Relaxed crystal structures

Y2W3O12 (P21/c), relaxed in r2SCAN:
{"group": "P2_1/c", "cell": {"a": 7.588, "b": 11.122, "c": 11.47, "beta": 112.88}, "sites": [["Y", "4e", 0.2612, 0.3721, 0.261], ["Y", "4e", 0.9079, 0.1264, 0.0729], ["W", "4e", 0.0765, 0.1243, 0.4155], ["W", "4e", 0.4222, 0.1456, 0.0987], ["W", "4e", 0.7526, 0.3665, 0.2279], ["O", "4e", 0.5317, 0.0347, 0.2107], ["O", "4e", 0.9474, 0.0459, 0.2662], ["O", "4e", 0.2174, 0.1972, 0.1354], ["O", "4e", 0.8972, 0.2204, 0.427], ["O", "4e", 0.2635, 0.2228, 0.4157], ["O", "4e", 0.6282, 0.2089, 0.0711], ["O", "4e", 0.5331, 0.2993, 0.2351], ["O", "4e", 0.9568, 0.2941, 0.2082], ["O", "4e", 0.3015, 0.4504, 0.4624], ["O", "4e", 0.1687, 0.4509, 0.0633], ["O", "4e", 0.8673, 0.4495, 0.3747], ["O", "4e", 0.6854, 0.478, 0.1156]]}

Y2W3O12 (P21/c), relaxed in r2SCAN:
{"group": "P2_1/c", "cell": {"a": 7.457, "b": 11.234, "c": 11.551, "beta": 110.35}, "sites": [["Y", "4e", 0.2612, 0.3745, 0.2544], ["Y", "4e", 0.9079, 0.1294, 0.0736], ["W", "4e", 0.0752, 0.1247, 0.4131], ["W", "4e", 0.4147, 0.1381, 0.0863], ["W", "4e", 0.7574, 0.3836, 0.2364], ["O", "4e", 0.5191, 0.0303, 0.2], ["O", "4e", 0.9425, 0.0494, 0.2664], ["O", "4e", 0.2192, 0.2038, 0.1301], ["O", "4e", 0.898, 0.2215, 0.4298], ["O", "4e", 0.2507, 0.2271, 0.4009], ["O", "4e", 0.6087, 0.1957, 0.0448], ["O", "4e", 0.5451, 0.3017, 0.2309], ["O", "4e", 0.9401, 0.3001, 0.2017], ["O", "4e", 0.2879, 0.4527, 0.4549], ["O", "4e", 0.1686, 0.4479, 0.0593], ["O", "4e", 0.8737, 0.4568, 0.3833], ["O", "4e", 0.6909, 0.4926, 0.1239]]}

Y2W3O12 (P-1), relaxed in r2SCAN:
{"group": "P-1", "cell": {"a": 7.402, "b": 6.678, "c": 11.599, "alpha": 60.15, "beta": 109.03, "gamma": 89.75}, "sites": [["Y", "2i", 0.2197, 0.2509, 0.6668], ["Y", "2i", 0.8645, 0.2559, 0.9915], ["W", "2i", 0.0397, 0.2597, 0.3252], ["W", "2i", 0.3706, 0.262, 0.9999], ["W", "2i", 0.7272, 0.2245, 0.6697], ["O", "2i", 0.5073, 0.0644, 0.1821], ["O", "2i", 0.924, 0.1021, 0.2361], ["O", "2i", 0.154, 0.4103, 0.9907], ["O", "2i", 0.8313, 0.4591, 0.2805], ["O", "2i", 0.1805, 0.4579, 0.2425], ["O", "2i", 0.5443, 0.41, 0.9287], ["O", "2i", 0.4971, 0.3733, 0.6328], ["O", "2i", 0.8741, 0.3962, 0.5712], ["O", "2i", 0.2868, 0.0829, 0.9255], ["O", "2i", 0.1514, 0.1199, 0.5149], ["O", "2i", 0.8692, 0.0751, 0.8628], ["O", "2i", 0.6912, 0.0098, 0.6264]]}
